Relaxed surfaces of GeOF2 (Pnma)

Miller indices refer to the conventional cell with roughly a = 13.8 Å, b = 2.9 Å, c = 4.4 Å. A slab's termination, or an adsorbate's site, needn't be the most stable one. Unless it was free, the lattice is the bulk crystal's, which may come from another functional.

A (100) slab (8 F, 4 Ge and 4 O atoms), relaxed in r2SCAN+rVV10:
16
Lattice="2.9169 0 0 0 4.4466 0 0 0 25.3967" pbc="T T F"
F 0.729 2.871 6.94
F 2.188 0.836 7.381
Ge 0.729 1.744 8.224
O 2.188 2.499 9.14
O 0.729 0.276 9.38
Ge 2.188 3.967 10.295
F 0.729 3.062 11.137
F 2.188 0.661 11.57
F 0.729 3.785 13.827
F 2.188 1.385 14.259
Ge 0.729 0.479 15.102
O 2.188 4.171 16.017
O 0.729 1.947 16.257
Ge 2.188 2.703 17.172
F 0.729 3.61 18.016
F 2.188 1.576 18.457

A (111) slab (40 F, 20 Ge and 20 O atoms), relaxed in r2SCAN+rVV10:
80
Lattice="5.3179 0 0 1.5999 13.9714 0 0 0 25.6536" pbc="T T F"
O 3.304 9.542 6.658
O 5.968 9.993 6.737
F 5.193 7.355 6.89
F 4.638 2.639 7.039
F 1.977 2.72 7.058
F 2.754 0.224 7.332
Ge 4.751 8.92 7.347
Ge 2.088 10.302 7.628
F 2.542 11.918 7.831
F 5.411 4.863 8.225
F 2.817 7.363 8.19
Ge 2.305 1.546 8.266
Ge 4.964 3.288 8.594
F 5.472 11.374 8.963
O 0.84 2.104 9.21
O 4.582 9.011 9.162
O 3.502 2.418 9.27
O 1.921 9.493 9.254
F 2.16 0.251 9.774
Ge 3.121 7.99 9.787
F 6.587 13.839 9.758
Ge 5.78 10.208 10.221
F 4.084 6.668 10.316
F 1.503 7.105 10.399
F 4.818 3.932 10.482
F 2.316 4.293 10.579
Ge 0.669 0.895 10.701
Ge 3.327 3.005 11.1
F 4.165 10.805 11.108
F 1.442 11.226 11.198
O 4.546 1.694 11.63
O 2.913 8.665 11.567
O 5.569 8.918 11.619
O 1.888 1.919 11.672
Ge 1.48 7.641 12.191
F 5.001 13.359 12.163
F 2.196 13.745 12.183
F 2.411 6.273 12.635
Ge 4.136 9.645 12.577
F 5.223 6.625 12.769
F 3.249 3.515 12.885
F 0.743 3.866 13.018
Ge 4.336 0.495 13.077
Ge 1.674 2.498 13.463
F 2.558 10.366 13.471
F 5.071 10.752 13.49
O 2.904 1.222 14.035
O 1.266 8.22 13.981
O 3.926 8.445 14.023
O 0.241 1.474 14.087
F 3.312 12.885 14.456
F 5.907 13.306 14.546
Ge 5.145 7.134 14.554
Ge 2.485 9.245 14.952
F 0.839 5.846 15.075
F 3.654 6.208 15.171
F 1.651 3.034 15.255
F 4.388 3.471 15.337
Ge 4.292 13.903 15.432
Ge 5.351 2.149 15.867
F 6.312 9.888 15.879
F 3.485 10.271 15.895
O 1.233 0.646 16.399
O 4.97 7.722 16.383
O 2.314 8.036 16.443
O 3.89 1.129 16.492
F 4.6 12.737 16.69
Ge 3.508 6.851 17.059
F 3.061 5.277 17.428
Ge 6.167 8.594 17.388
F 0.337 2.776 17.463
F 2.212 12.192 17.823
Ge 2.667 13.809 18.026
Ge 3.721 1.22 18.307
F 5.718 9.916 18.322
F 1.177 7.419 18.596
F 3.834 7.501 18.614
F 3.279 2.784 18.764
O 2.504 0.147 18.916
O 5.168 0.598 18.995

A (011) slab (40 F, 20 Ge and 20 O atoms), relaxed in r2SCAN+rVV10:
80
Lattice="5.3179 0 0 0 13.7568 0 0 0 25.7941" pbc="T T F"
F 0.918 3.378 6.399
F 3.577 3.501 6.399
F 4.335 1.085 7.118
F 1.676 5.793 7.118
O 3.34 10.123 7.275
O 0.681 10.513 7.275
Ge 3.902 2.557 7.798
Ge 1.243 4.321 7.798
F 5.178 7.973 7.955
F 2.519 12.662 7.955
Ge 4.766 9.609 8.086
Ge 2.107 11.026 8.086
O 2.438 3.278 8.625
O 5.097 3.601 8.625
F 2.801 8.295 9.185
F 0.142 12.34 9.185
F 3.761 1.562 9.521
F 1.102 5.316 9.521
F 1.271 1.18 9.577
F 3.93 5.698 9.577
O 4.597 10.058 9.844
O 1.938 10.577 9.844
Ge 2.27 2.364 10.315
Ge 4.929 4.515 10.315
Ge 3.127 9.184 10.648
Ge 0.468 11.451 10.648
O 0.828 3.324 11.074
O 3.487 3.554 11.074
F 4.095 7.988 11.411
F 1.507 8.435 11.409
F 4.166 12.2 11.409
F 1.436 12.647 11.411
F 5.001 1.159 12.03
F 2.194 1.543 11.981
F 4.853 5.336 11.981
F 2.342 5.72 12.03
O 2.92 10.182 12.267
O 0.261 10.453 12.267
Ge 0.612 2.419 12.724
Ge 3.271 4.459 12.724
Ge 1.483 9.298 13.07
Ge 4.142 11.338 13.07
O 4.493 3.304 13.527
O 1.834 3.575 13.527
F 2.412 8.037 13.764
F 5.219 8.421 13.813
F 2.56 12.214 13.813
F 5.071 12.598 13.764
F 3.318 1.11 14.383
F 0.589 1.557 14.385
F 3.248 5.322 14.385
F 0.659 5.768 14.383
O 1.268 10.203 14.72
O 3.927 10.432 14.72
Ge 4.286 2.306 15.146
Ge 1.627 4.573 15.146
Ge 5.143 9.242 15.479
Ge 2.484 11.393 15.479
O 2.816 3.18 15.95
O 0.157 3.699 15.95
F 0.824 8.059 16.217
F 3.483 12.576 16.217
F 3.652 8.441 16.273
F 0.993 12.195 16.273
F 4.612 1.417 16.609
F 1.953 5.462 16.609
O 4.975 10.156 17.169
O 2.316 10.479 17.169
Ge 2.648 2.73 17.708
Ge 5.307 4.148 17.708
F 2.235 1.095 17.84
F 4.894 5.784 17.84
Ge 3.512 9.436 17.996
Ge 0.853 11.199 17.996
O 4.074 3.244 18.52
O 1.415 3.634 18.52
F 3.078 7.963 18.676
F 0.419 12.672 18.676
F 1.177 10.256 19.395
F 3.836 10.379 19.395
